Relaxed structures from a DFT study of interstitial H in amorphous In-Ga-Zn oxide (In:Ga:Zn = 3:2:1)

They can include metastable forms and reference structures, such as a clean host or a free molecule. Learned potentials proposed many of the starting structures, and made any amorphous part.

A periodic cell (Ga24HIn36O102Zn12, charge +1), relaxed in r2SCAN:
175
Lattice="13.0751 0 0 0 13.0751 0 0 0 13.0751" pbc="T T T"
O 9.958 2.914 0.008
O 6.483 2.995 0.088
In 7.789 7.404 0.361
O 11.673 0.397 0.472
In 8.166 1.89 0.626
Zn 2.326 2.803 0.719
In 12.165 2.359 0.846
O 4.192 6.082 0.835
Zn 12.56 7.371 0.752
O 1.093 1.22 0.863
In 9.355 4.725 0.881
O 6.005 8.59 0.909
O 0.985 11.614 0.941
O 0.443 3.905 1
O 10.73 11.068 0.971
In 7.077 12.102 1.053
In 5.593 4.46 1.32
O 7.407 5.521 1.262
O 3.178 9.098 1.291
In 12.599 10.208 1.547
O 3.512 13.005 1.531
Ga 4.489 7.746 1.598
Ga 9.597 9.623 1.648
O 9.083 0.417 1.819
O 11.169 8.419 1.801
O 6.568 0.832 2.015
O 3.942 3.146 2.034
Ga 1.696 12.986 2.159
Zn 4.69 1.265 2.271
O 10.886 5.129 2.341
O 0.506 6.768 2.3
O 8.007 10.77 2.26
O 8.565 8.096 2.402
In 10.851 12.633 2.443
O 8.61 3.188 2.49
Ga 3.357 10.353 2.718
In 13.043 4.795 2.806
O 5.17 10.668 2.949
O 11.97 2.535 3.002
In 6.763 9.13 2.985
O 12.796 12.748 3.149
In 10.242 6.985 3.191
O 5.347 7.573 3.271
O 1.68 1.31 3.522
Zn 10.3 3.623 3.532
O 5.613 4.684 3.493
O 10.252 10.358 3.518
O 2.309 11.678 3.465
In 8.146 1.095 3.587
O 0.044 9.768 3.561
O 1.819 4.366 3.672
Zn 7.58 4.443 3.721
Ga 3.652 4.152 3.801
In 1.182 7.908 3.784
O 2.923 9.024 3.959
Ga 12.967 1.411 4.134
Zn 8.641 11.293 4.163
O 4.689 0.628 4.282
O 8.999 5.653 4.293
O 9.874 13.004 4.323
Ga 5.372 6.311 4.632
Ga 11.483 9.529 4.561
In 5.501 11.733 4.681
Ga 2.969 1.19 4.766
O 11.411 7.732 4.82
In 0.663 11.566 4.809
O 7.421 2.595 4.873
O 7.291 9.94 4.877
O 12.309 5.01 4.981
O 3.704 5.699 5.027
O 7.301 12.693 4.961
O 3.683 2.865 5.202
O 10.286 2.788 5.275
Zn 1.349 4.271 5.485
O 12.673 0.197 5.674
O 0.263 2.612 5.656
Ga 3.005 9.436 5.739
In 5.567 2.042 5.753
O 1.337 7.488 5.756
O 6.611 6.185 5.941
O 11.942 10.675 5.943
Ga 11.75 3.564 6.062
O 4.268 10.889 6.101
O 2.294 0.282 6.191
In 10.745 12.606 6.198
Ga 8.691 2.696 6.28
In 8.712 6.347 6.258
O 1.585 10.422 6.34
In 12.554 6.613 6.406
Ga 8.091 9.75 6.544
O 4.059 8.224 6.586
O 9.089 8.317 6.846
O 9.21 11.258 6.883
Zn 0.726 1.161 6.998
O 8.594 4.339 6.961
In 2.967 6.429 6.991
O 5.546 0.286 7.147
O 8.944 1.084 7.114
O 1.151 5.166 7.163
In 7.504 12.558 7.221
O 6.233 2.961 7.454
O 10.602 6.266 7.485
In 3.508 12.359 7.529
Zn 6.364 4.976 7.618
O 6.809 10.536 7.615
In 0.045 10.034 7.7
O 11.619 3.717 7.859
In 5.058 9.53 7.855
O 4.476 5.354 8.047
O 12.793 7.939 8.054
O 11.04 12.95 8.281
In 10.564 8.074 8.564
In 9.698 4.62 8.711
O 0.561 1.742 8.777
In 0.445 3.922 8.774
O 7.752 5.924 8.775
O 3.614 10.716 8.838
O 0.898 11.732 8.823
In 5.48 1.646 8.911
O 11.385 10.034 8.887
Zn 9.916 11.295 8.93
O 3.578 0.713 9.019
Ga 9.662 1.04 9.026
O 2.609 7.338 8.955
O 5.624 8.041 9.176
O 8.378 12.678 9.29
O 2.428 3.626 9.448
O 9.227 2.715 9.526
Ga 4.008 4.535 9.601
Ga 7.295 7.377 9.742
O 8.832 8.476 9.724
In 12.607 0.095 9.75
Ga 2.129 10.851 9.922
In 0.761 7.263 9.957
Ga 4.072 7.51 10.048
O 5.14 3.241 10.183
In 2.41 1.775 10.321
O 0.281 5.284 10.334
O 1.016 9.384 10.359
O 10.409 4.864 10.602
O 11.565 7.752 10.592
O 6.031 0.645 10.691
O 10.725 0.852 10.694
Ga 7.32 12.47 10.845
O 4.231 5.873 10.913
O 7.119 10.635 10.891
In 12.038 9.798 11.049
O 10.002 10.78 10.968
Zn 10.451 2.915 11.116
Ga 8.622 9.554 11.225
O 0.812 0.847 11.279
O 3.946 8.801 11.386
H 13.035 2.207 11.501
O 6.983 7.859 11.517
O 12.413 11.796 11.522
Ga 10.907 6.296 11.558
O 2.535 11.27 11.675
Zn 5.395 2.251 11.804
O 12.485 3.007 11.756
O 1.803 7.115 12.042
O 3.568 1.568 12.129
In 5.718 9.564 12.068
Ga 0.422 4.641 12.167
In 10.369 12.454 12.223
O 2.276 4.228 12.358
Ga 3.095 5.866 12.388
In 2.108 9.198 12.435
O 8.226 12.981 12.444
In 3.793 12.638 12.597
O 12.225 5.855 12.755
O 9.55 6.434 12.813
Ga 0.346 12.876 12.772
O 0.012 9.102 12.934
O 5.51 11.511 12.913
O 8.744 9.291 13.037

A periodic cell (Ga24HIn36O102Zn12, charge +1), relaxed in r2SCAN:
175
Lattice="13.0751 0 0 0 13.0751 0 0 0 13.0751" pbc="T T T"
O 9.957 2.913 0.002
O 6.465 2.987 0.085
O 11.687 0.401 0.413
In 7.81 7.411 0.368
In 8.148 1.897 0.618
Zn 12.561 7.408 0.73
In 12.145 2.366 0.816
Zn 2.277 2.832 0.812
O 4.187 6.078 0.847
O 1.089 1.214 0.857
In 9.358 4.721 0.895
O 6.008 8.58 0.9
O 1.015 11.605 0.907
In 7.089 12.092 1.046
O 0.407 3.883 1.089
O 10.728 11.119 1.086
O 7.404 5.516 1.235
In 5.593 4.46 1.32
O 3.186 9.098 1.288
O 3.512 13.006 1.528
Ga 4.492 7.744 1.599
In 12.596 10.256 1.578
Ga 9.61 9.628 1.694
O 9.061 0.431 1.806
O 11.174 8.397 1.805
O 6.558 0.818 2.012
O 3.936 3.143 2.046
Ga 1.696 12.962 2.149
O 0.59 6.836 2.245
Zn 4.689 1.259 2.266
O 8.003 10.765 2.268
O 10.904 5.073 2.383
O 8.55 8.072 2.383
In 10.915 12.852 2.414
O 8.603 3.196 2.47
Ga 3.373 10.345 2.715
In 0.001 4.93 2.809
O 11.734 2.109 2.932
O 5.182 10.659 2.936
In 6.771 9.117 2.986
O 12.852 12.628 3.134
In 10.232 6.982 3.2
O 5.349 7.566 3.271
O 1.671 1.302 3.504
Zn 10.331 3.487 3.467
O 5.626 4.676 3.493
O 2.333 11.667 3.465
In 8.127 1.059 3.586
O 0.032 9.753 3.577
O 10.142 10.145 3.614
O 1.821 4.366 3.663
Zn 7.601 4.442 3.718
Ga 3.658 4.148 3.806
In 1.179 7.928 3.808
O 2.936 9.021 3.963
Ga 12.966 1.329 4.126
Zn 8.658 11.272 4.152
O 4.693 0.609 4.279
O 8.96 5.704 4.293
O 9.883 12.941 4.3
Ga 5.383 6.302 4.63
Ga 11.482 9.473 4.6
Ga 2.967 1.164 4.747
In 5.522 11.706 4.675
O 11.498 7.662 4.802
In 0.686 11.514 4.812
O 7.424 2.581 4.854
O 7.242 9.943 4.888
O 12.34 4.975 4.96
O 3.72 5.678 5.032
O 7.31 12.684 4.966
O 3.671 2.845 5.193
O 10.276 2.781 5.259
Zn 1.347 4.224 5.475
O 0.236 2.57 5.607
O 12.678 0.145 5.661
In 5.566 2.03 5.737
Ga 3.041 9.429 5.741
O 1.353 7.443 5.761
Ga 11.743 3.542 6.042
O 6.598 6.191 5.962
O 11.95 10.634 5.963
O 4.283 10.882 6.104
O 2.29 0.256 6.173
In 10.75 12.559 6.186
Ga 8.68 2.687 6.273
In 8.7 6.346 6.27
O 1.6 10.383 6.346
In 12.57 6.576 6.417
Ga 8.092 9.74 6.528
O 4.077 8.211 6.595
O 9.116 8.319 6.818
O 9.211 11.243 6.887
Zn 0.723 1.135 6.979
O 8.607 4.331 6.952
In 2.974 6.414 6.987
O 5.558 0.282 7.139
O 8.943 1.076 7.106
O 1.164 5.125 7.155
In 7.51 12.545 7.222
O 6.243 2.961 7.428
O 10.61 6.257 7.487
In 3.525 12.358 7.518
Zn 6.356 4.973 7.619
O 6.824 10.519 7.626
In 0.06 10.016 7.713
O 11.632 3.715 7.839
In 5.072 9.52 7.867
O 4.47 5.339 8.058
O 12.8 7.921 8.057
O 11.044 12.938 8.266
In 10.574 8.067 8.56
In 9.711 4.611 8.702
O 0.566 1.732 8.752
In 0.451 3.908 8.775
O 7.761 5.929 8.761
O 3.628 10.717 8.834
O 0.909 11.73 8.815
In 5.498 1.653 8.895
O 11.394 10.024 8.894
Zn 9.918 11.278 8.932
O 3.587 0.738 8.978
Ga 9.667 1.032 9.011
O 2.612 7.325 8.956
O 5.626 8.03 9.194
O 8.392 12.665 9.286
O 9.232 2.708 9.512
O 2.418 3.63 9.506
Ga 4.007 4.528 9.617
In 12.605 0.087 9.736
Ga 7.31 7.381 9.734
O 8.842 8.486 9.707
Ga 2.138 10.845 9.913
In 0.765 7.261 9.957
Ga 4.068 7.499 10.058
O 5.167 3.248 10.171
In 2.419 1.751 10.31
O 0.273 5.283 10.329
O 1.019 9.383 10.352
O 10.418 4.851 10.599
O 11.572 7.74 10.601
O 6.051 0.648 10.666
O 10.726 0.847 10.682
Ga 7.327 12.463 10.837
O 4.215 5.864 10.933
O 7.125 10.63 10.894
O 10.005 10.767 10.976
Zn 10.441 2.902 11.11
In 12.039 9.79 11.053
Ga 8.62 9.536 11.238
O 0.805 0.855 11.262
O 3.944 8.79 11.396
H 13.056 2.212 11.504
O 7.03 7.883 11.514
O 12.416 11.79 11.507
Ga 10.919 6.279 11.564
O 2.543 11.27 11.662
Zn 5.395 2.24 11.788
O 12.505 3.014 11.764
O 1.791 7.126 12.045
O 3.583 1.541 12.094
In 5.717 9.561 12.067
Ga 0.422 4.65 12.155
In 10.366 12.437 12.22
O 2.245 4.244 12.431
Ga 3.08 5.876 12.41
In 2.102 9.212 12.445
O 8.231 12.977 12.437
In 3.799 12.629 12.601
Ga 0.363 12.872 12.749
O 12.236 5.847 12.778
O 9.568 6.422 12.824
O 0.002 9.14 12.946
O 5.518 11.508 12.906
O 8.781 9.3 13.054

A periodic cell (Ga24HIn36O102Zn12, charge +1), relaxed in HSE06:
175
Lattice="13.0751 0 0 0 13.0751 0 0 0 13.0751" pbc="T T T"
O 9.939 2.929 0.008
O 6.437 2.956 0.121
O 11.67 0.413 0.401
In 7.817 7.409 0.354
In 8.146 1.92 0.651
Zn 12.562 7.415 0.75
In 12.131 2.366 0.828
O 4.198 6.078 0.843
O 1.073 1.24 0.869
In 9.36 4.736 0.908
O 6.014 8.577 0.891
O 1 11.636 0.89
Zn 2.186 2.928 0.964
In 7.098 12.097 1.025
O 10.732 11.127 1.107
O 0.347 3.891 1.158
O 7.398 5.513 1.187
In 5.595 4.466 1.32
O 3.189 9.085 1.29
O 3.5 13.027 1.52
Ga 4.505 7.743 1.59
In 12.597 10.275 1.56
Ga 9.612 9.621 1.69
O 9.067 0.47 1.828
O 11.164 8.393 1.81
O 6.564 0.795 2.021
O 3.93 3.164 2.072
Ga 1.692 12.967 2.138
O 7.992 10.77 2.249
Zn 4.693 1.266 2.257
O 0.583 6.847 2.279
O 10.884 5.087 2.411
O 8.538 8.068 2.367
In 10.911 12.866 2.411
O 8.601 3.227 2.465
Ga 3.365 10.318 2.721
O 11.715 2.066 2.934
In 13.059 4.963 2.851
O 5.166 10.638 2.949
In 6.774 9.118 2.97
O 12.839 12.618 3.125
In 10.207 6.995 3.212
O 5.351 7.574 3.265
O 2.312 11.644 3.435
O 1.67 1.278 3.518
Zn 10.333 3.457 3.457
O 5.639 4.688 3.483
In 8.116 1.025 3.601
O 0.016 9.75 3.553
O 10.114 10.101 3.615
O 1.819 4.36 3.665
Zn 7.612 4.452 3.727
Ga 3.658 4.157 3.822
In 1.166 7.943 3.831
O 2.921 9.019 3.984
Ga 12.963 1.309 4.126
Zn 8.654 11.253 4.143
O 4.699 0.604 4.283
O 8.928 5.752 4.314
O 9.886 12.916 4.303
Ga 5.388 6.302 4.616
Ga 11.474 9.46 4.579
Ga 2.977 1.162 4.749
In 5.523 11.703 4.656
O 7.434 2.556 4.85
O 11.494 7.656 4.798
In 0.673 11.493 4.778
O 7.24 9.926 4.872
O 12.346 4.965 4.979
O 3.731 5.683 5.035
O 7.305 12.661 4.962
O 3.694 2.836 5.181
O 10.276 2.784 5.263
Zn 1.33 4.218 5.476
O 12.694 0.114 5.649
O 0.223 2.551 5.601
In 5.576 2.029 5.73
O 1.325 7.38 5.749
Ga 3.055 9.474 5.746
O 11.937 10.615 5.945
Ga 11.743 3.528 6.049
O 6.581 6.196 5.965
O 4.287 10.912 6.095
O 2.33 0.269 6.191
In 10.768 12.52 6.172
Ga 8.68 2.691 6.274
In 8.673 6.347 6.298
O 1.561 10.358 6.307
In 12.553 6.569 6.427
Ga 8.079 9.734 6.515
O 4.04 8.244 6.629
O 9.084 8.311 6.841
O 9.203 11.236 6.863
Zn 0.737 1.115 6.967
O 8.644 4.333 6.952
In 2.962 6.426 6.988
O 5.6 0.305 7.14
O 8.916 1.086 7.119
O 1.182 5.106 7.166
In 7.525 12.536 7.216
O 6.236 2.987 7.4
O 10.609 6.274 7.497
In 3.597 12.398 7.514
Zn 6.318 4.998 7.624
O 6.805 10.518 7.602
In 0.044 10.013 7.695
O 11.661 3.738 7.838
In 5.064 9.523 7.891
O 4.429 5.338 8.071
O 12.8 7.926 8.051
O 11.053 12.942 8.239
In 10.57 8.068 8.569
O 0.572 1.72 8.741
In 9.737 4.611 8.695
O 7.753 5.942 8.745
In 0.479 3.896 8.772
O 3.618 10.745 8.813
O 0.876 11.701 8.826
O 3.627 0.785 8.942
In 5.533 1.696 8.882
O 11.392 10.012 8.885
Zn 9.934 11.279 8.926
Ga 9.677 1.027 8.994
O 2.608 7.325 8.965
O 5.618 8.03 9.2
O 8.428 12.639 9.274
O 9.273 2.708 9.496
O 2.409 3.608 9.573
Ga 3.992 4.517 9.63
In 12.605 0.091 9.731
Ga 7.311 7.386 9.731
O 8.848 8.48 9.721
In 0.763 7.263 9.946
Ga 2.13 10.835 9.902
Ga 4.063 7.489 10.068
O 5.197 3.275 10.163
In 2.433 1.707 10.303
O 0.284 5.284 10.311
O 1.021 9.372 10.357
O 6.157 0.695 10.605
O 10.416 4.868 10.592
O 11.576 7.749 10.602
O 10.734 0.835 10.664
Ga 7.366 12.466 10.827
O 4.192 5.856 10.94
O 7.141 10.637 10.911
In 12.057 9.795 11.046
O 10.028 10.755 10.988
Zn 10.43 2.911 11.114
Ga 8.634 9.538 11.242
O 0.801 0.86 11.254
O 3.964 8.787 11.4
H 13.057 2.234 11.517
O 7.034 7.885 11.51
O 12.415 11.795 11.505
Ga 10.919 6.288 11.564
O 2.556 11.236 11.652
Zn 5.425 2.222 11.759
O 12.506 3.021 11.791
O 3.648 1.442 12.002
O 1.803 7.133 12.032
Ga 0.412 4.667 12.13
In 5.731 9.558 12.067
In 10.377 12.438 12.203
Ga 3.073 5.877 12.423
In 2.112 9.198 12.434
O 8.25 12.968 12.445
O 2.204 4.271 12.506
In 3.785 12.585 12.62
Ga 0.345 12.901 12.748
O 12.248 5.865 12.765
O 9.575 6.417 12.826
O 5.523 11.501 12.908
O 0.017 9.149 12.954
O 8.793 9.288 13.05

A periodic cell (Ga24HIn36O102Zn12, charge +1), relaxed in r2SCAN:
175
Lattice="13.0751 0 0 0 13.0751 0 0 0 13.0751" pbc="T T T"
O 8.751 9.362 0.002
O 6.47 2.99 0.103
O 11.704 0.38 0.394
Zn 0.25 7.24 0.429
In 7.807 7.449 0.369
In 8.173 1.927 0.606
In 12.208 2.363 0.661
O 1.116 1.193 0.797
Zn 2.264 2.866 0.819
In 9.405 4.762 0.862
O 4.201 6.071 0.854
H 10.787 7.787 0.936
O 6 8.603 0.891
O 1.079 11.579 0.865
In 7.076 12.131 1.041
O 7.439 5.522 1.127
O 10.73 11.11 1.149
O 0.44 3.849 1.153
In 5.626 4.469 1.331
O 3.182 9.1 1.295
In 12.622 10.284 1.528
O 3.529 13.021 1.521
Ga 4.494 7.749 1.582
O 11.033 8.32 1.725
Ga 9.518 9.705 1.742
O 9.056 0.441 1.793
O 6.551 0.84 2.03
O 3.935 3.175 2.053
Ga 1.713 12.969 2.122
Zn 4.683 1.291 2.263
O 0.621 6.837 2.257
O 7.964 10.809 2.297
O 10.863 5.088 2.429
O 8.495 8.082 2.401
In 10.94 12.931 2.392
O 8.591 3.2 2.471
Ga 3.37 10.355 2.707
In 13.044 4.94 2.805
O 11.738 2.052 2.865
O 5.171 10.677 2.944
In 6.734 9.138 3.008
O 12.877 12.612 3.088
In 10.128 6.955 3.287
O 5.336 7.568 3.261
Zn 10.352 3.4 3.393
O 2.326 11.672 3.448
O 1.68 1.314 3.479
O 5.653 4.686 3.493
O 13.048 9.725 3.518
In 8.116 1.062 3.577
O 10.072 10.046 3.635
O 1.805 4.397 3.671
Ga 3.638 4.168 3.797
Zn 7.616 4.397 3.77
In 1.187 7.944 3.813
O 2.934 9.042 3.969
Ga 12.979 1.343 4.098
Zn 8.66 11.286 4.179
O 4.689 0.635 4.285
O 9.888 12.922 4.281
O 8.868 5.731 4.375
Ga 5.388 6.302 4.618
Ga 11.457 9.466 4.607
Ga 2.958 1.187 4.744
In 5.524 11.74 4.672
O 11.488 7.655 4.774
In 0.656 11.512 4.763
O 7.431 2.582 4.872
O 7.216 9.971 4.903
O 12.327 4.981 4.952
O 3.72 5.698 5.021
O 7.312 12.711 4.982
O 10.288 2.763 5.221
O 3.661 2.869 5.187
Zn 1.343 4.238 5.477
O 12.676 0.153 5.624
O 0.234 2.575 5.59
In 5.558 2.058 5.741
O 1.323 7.418 5.749
Ga 3.057 9.495 5.734
O 11.925 10.65 5.934
Ga 11.737 3.544 6.017
O 6.541 6.22 6.003
O 4.28 10.936 6.107
O 2.291 0.29 6.179
In 10.742 12.597 6.186
Ga 8.715 2.694 6.265
O 1.56 10.379 6.283
In 8.627 6.356 6.368
In 12.549 6.568 6.411
Ga 8.081 9.765 6.538
O 4.048 8.258 6.61
O 9.118 8.346 6.8
O 9.207 11.266 6.882
Zn 0.702 1.132 6.979
O 8.646 4.316 6.979
In 2.956 6.446 6.969
O 8.962 1.095 7.118
O 5.569 0.322 7.154
O 1.161 5.132 7.158
In 7.514 12.572 7.237
O 6.201 3.012 7.428
O 10.607 6.282 7.504
In 3.546 12.431 7.532
Zn 6.294 4.999 7.631
O 6.819 10.545 7.643
In 0.041 10.057 7.68
O 11.633 3.737 7.813
In 5.054 9.564 7.877
O 12.791 7.959 8.02
O 4.428 5.392 8.086
O 11.065 12.948 8.259
In 10.566 8.099 8.545
In 9.752 4.626 8.721
O 7.756 5.989 8.687
O 0.547 1.741 8.758
In 0.444 3.899 8.764
O 3.604 10.768 8.816
O 0.87 11.726 8.783
In 5.481 1.701 8.903
O 11.39 10.04 8.885
Zn 9.923 11.304 8.942
O 3.573 0.816 8.986
Ga 9.702 1.042 9.03
O 2.606 7.366 8.956
O 5.626 8.059 9.187
O 8.397 12.693 9.29
O 9.346 2.73 9.549
O 2.4 3.646 9.521
Ga 3.984 4.54 9.627
Ga 7.318 7.422 9.704
O 8.848 8.518 9.692
In 12.618 0.119 9.776
In 0.739 7.314 9.877
Ga 2.115 10.922 9.907
Ga 4.078 7.5 10.041
O 5.208 3.317 10.17
O 0.256 5.341 10.259
In 2.376 1.792 10.362
O 1.043 9.41 10.377
O 11.611 7.765 10.597
O 6.049 0.682 10.664
O 10.745 0.802 10.684
O 10.296 4.964 10.665
Ga 7.32 12.49 10.834
O 4.172 5.877 10.938
O 7.107 10.655 10.88
In 12.041 9.798 11.037
O 9.987 10.76 10.973
Zn 10.6 2.952 11.103
O 1.113 0.414 11.152
Ga 8.592 9.549 11.24
O 3.98 8.72 11.435
O 7.078 7.926 11.498
Ga 10.972 6.329 11.604
O 2.717 11.211 11.627
O 12.374 11.755 11.556
O 12.512 2.988 11.703
Zn 5.41 2.289 11.78
Ga 0.376 4.545 12.018
O 3.604 1.624 12.12
In 5.706 9.605 12.067
O 1.796 7.167 12.192
In 10.358 12.427 12.222
O 2.208 4.259 12.406
Ga 3.079 5.863 12.433
In 2.166 9.307 12.428
O 8.229 12.99 12.432
In 3.793 12.7 12.576
Ga 0.392 12.852 12.725
O 12.309 5.816 12.763
O 5.511 11.55 12.904
O 9.728 6.599 12.98
O 0.043 9.125 12.959
O 9.958 2.948 13.067

A periodic cell (Ga24HIn36O102Zn12, charge +1), relaxed in HSE06:
175
Lattice="13.0751 0 0 0 13.0751 0 0 0 13.0751" pbc="T T T"
O 9.925 2.966 0
O 6.445 2.965 0.136
O 11.693 0.391 0.382
In 7.807 7.439 0.36
Zn 0.248 7.249 0.451
In 8.167 1.948 0.639
In 12.194 2.369 0.669
O 1.108 1.22 0.802
O 1.077 11.617 0.847
In 9.403 4.773 0.884
O 4.213 6.067 0.86
H 10.74 7.747 0.946
O 6.002 8.594 0.884
Zn 2.17 2.961 0.984
In 7.096 12.135 1.02
O 7.434 5.514 1.093
O 10.74 11.107 1.169
O 0.368 3.841 1.264
In 5.626 4.474 1.335
O 3.19 9.095 1.3
In 12.64 10.327 1.515
O 3.524 13.038 1.516
Ga 4.501 7.747 1.58
O 11 8.286 1.722
Ga 9.524 9.688 1.734
O 9.053 0.465 1.807
O 6.558 0.816 2.034
O 3.928 3.191 2.081
Ga 1.714 12.978 2.108
Zn 4.691 1.297 2.252
O 0.614 6.853 2.287
O 7.963 10.805 2.272
O 8.472 8.073 2.39
In 10.931 12.937 2.384
O 8.585 3.212 2.48
O 10.834 5.1 2.46
Ga 3.371 10.338 2.715
O 11.711 2.009 2.871
In 13.023 4.987 2.862
In 6.736 9.14 2.994
O 5.164 10.663 2.958
O 12.864 12.595 3.071
In 10.094 6.967 3.306
O 5.333 7.581 3.261
Zn 10.351 3.378 3.39
O 2.308 11.655 3.419
O 1.677 1.293 3.488
O 5.66 4.701 3.486
O 13.037 9.722 3.495
In 8.107 1.039 3.586
O 10.049 10.004 3.632
O 1.811 4.408 3.677
Ga 3.64 4.18 3.817
Zn 7.619 4.402 3.783
In 1.185 7.962 3.828
O 2.925 9.046 3.988
Ga 12.973 1.325 4.09
Zn 8.658 11.268 4.162
O 4.696 0.632 4.287
O 9.889 12.901 4.278
O 8.835 5.766 4.4
Ga 5.391 6.309 4.609
Ga 11.454 9.454 4.582
Ga 2.967 1.184 4.741
In 0.649 11.496 4.729
In 5.527 11.74 4.658
O 11.475 7.65 4.774
O 7.438 2.562 4.871
O 7.216 9.958 4.887
O 12.329 4.978 4.974
O 3.733 5.701 5.035
O 7.311 12.693 4.97
O 10.284 2.768 5.23
O 3.68 2.86 5.178
Zn 1.334 4.231 5.479
O 12.69 0.126 5.602
O 0.22 2.561 5.576
In 5.565 2.057 5.733
O 1.3 7.371 5.736
Ga 3.064 9.533 5.741
O 11.916 10.635 5.911
Ga 11.737 3.532 6.021
O 6.524 6.231 6.007
O 4.284 10.96 6.099
O 2.327 0.297 6.189
O 1.526 10.363 6.25
In 10.758 12.559 6.163
Ga 8.709 2.698 6.27
In 8.598 6.355 6.398
In 12.532 6.568 6.415
Ga 8.069 9.76 6.522
O 4.012 8.291 6.644
O 9.08 8.336 6.833
O 9.199 11.26 6.849
Zn 0.717 1.116 6.955
O 8.684 4.32 6.984
In 2.947 6.459 6.972
O 5.611 0.342 7.146
O 8.934 1.106 7.132
O 1.184 5.119 7.164
In 7.53 12.564 7.226
O 6.197 3.038 7.398
O 10.61 6.299 7.515
In 3.609 12.462 7.522
Zn 6.252 5.026 7.637
O 6.802 10.544 7.617
In 0.022 10.059 7.658
O 11.668 3.763 7.809
In 5.05 9.566 7.9
O 12.789 7.969 8.007
O 4.386 5.389 8.105
O 11.077 12.953 8.22
In 10.554 8.101 8.554
O 0.558 1.732 8.732
In 9.792 4.622 8.708
O 7.736 6.003 8.675
In 0.481 3.885 8.751
O 3.6 10.795 8.797
O 0.843 11.691 8.797
O 3.621 0.861 8.938
In 5.524 1.742 8.885
O 11.386 10.028 8.875
Zn 9.945 11.309 8.934
Ga 9.716 1.038 9.008
O 2.599 7.366 8.969
O 5.613 8.06 9.199
O 8.44 12.663 9.273
O 9.393 2.73 9.532
O 2.388 3.628 9.604
Ga 3.967 4.534 9.649
Ga 7.313 7.424 9.708
O 8.853 8.502 9.716
In 12.626 0.122 9.755
In 0.722 7.319 9.846
Ga 2.112 10.898 9.896
Ga 4.067 7.494 10.057
O 5.226 3.338 10.161
O 0.275 5.345 10.228
In 2.42 1.744 10.351
O 1.046 9.39 10.384
O 6.171 0.732 10.593
O 10.301 4.987 10.644
O 11.616 7.776 10.599
O 10.761 0.781 10.653
Ga 7.367 12.489 10.82
O 7.126 10.657 10.895
O 4.136 5.874 10.955
In 12.061 9.803 11.037
O 10.013 10.747 10.987
O 1.088 0.448 11.14
Zn 10.584 2.972 11.113
Ga 8.611 9.551 11.246
O 3.993 8.739 11.43
O 7.068 7.915 11.501
Ga 10.971 6.339 11.604
O 2.699 11.199 11.619
O 12.382 11.756 11.555
Zn 5.455 2.268 11.749
O 12.483 3.017 11.74
O 3.687 1.513 12.023
Ga 0.368 4.564 11.973
In 5.725 9.594 12.069
O 1.809 7.178 12.231
In 10.377 12.433 12.197
In 2.175 9.293 12.425
O 8.255 12.975 12.434
O 2.155 4.282 12.495
Ga 3.065 5.859 12.463
In 3.788 12.646 12.6
O 12.326 5.832 12.74
Ga 0.386 12.885 12.715
O 5.526 11.537 12.904
O 9.728 6.585 12.979
O 0.059 9.143 12.978
O 8.76 9.339 13.073
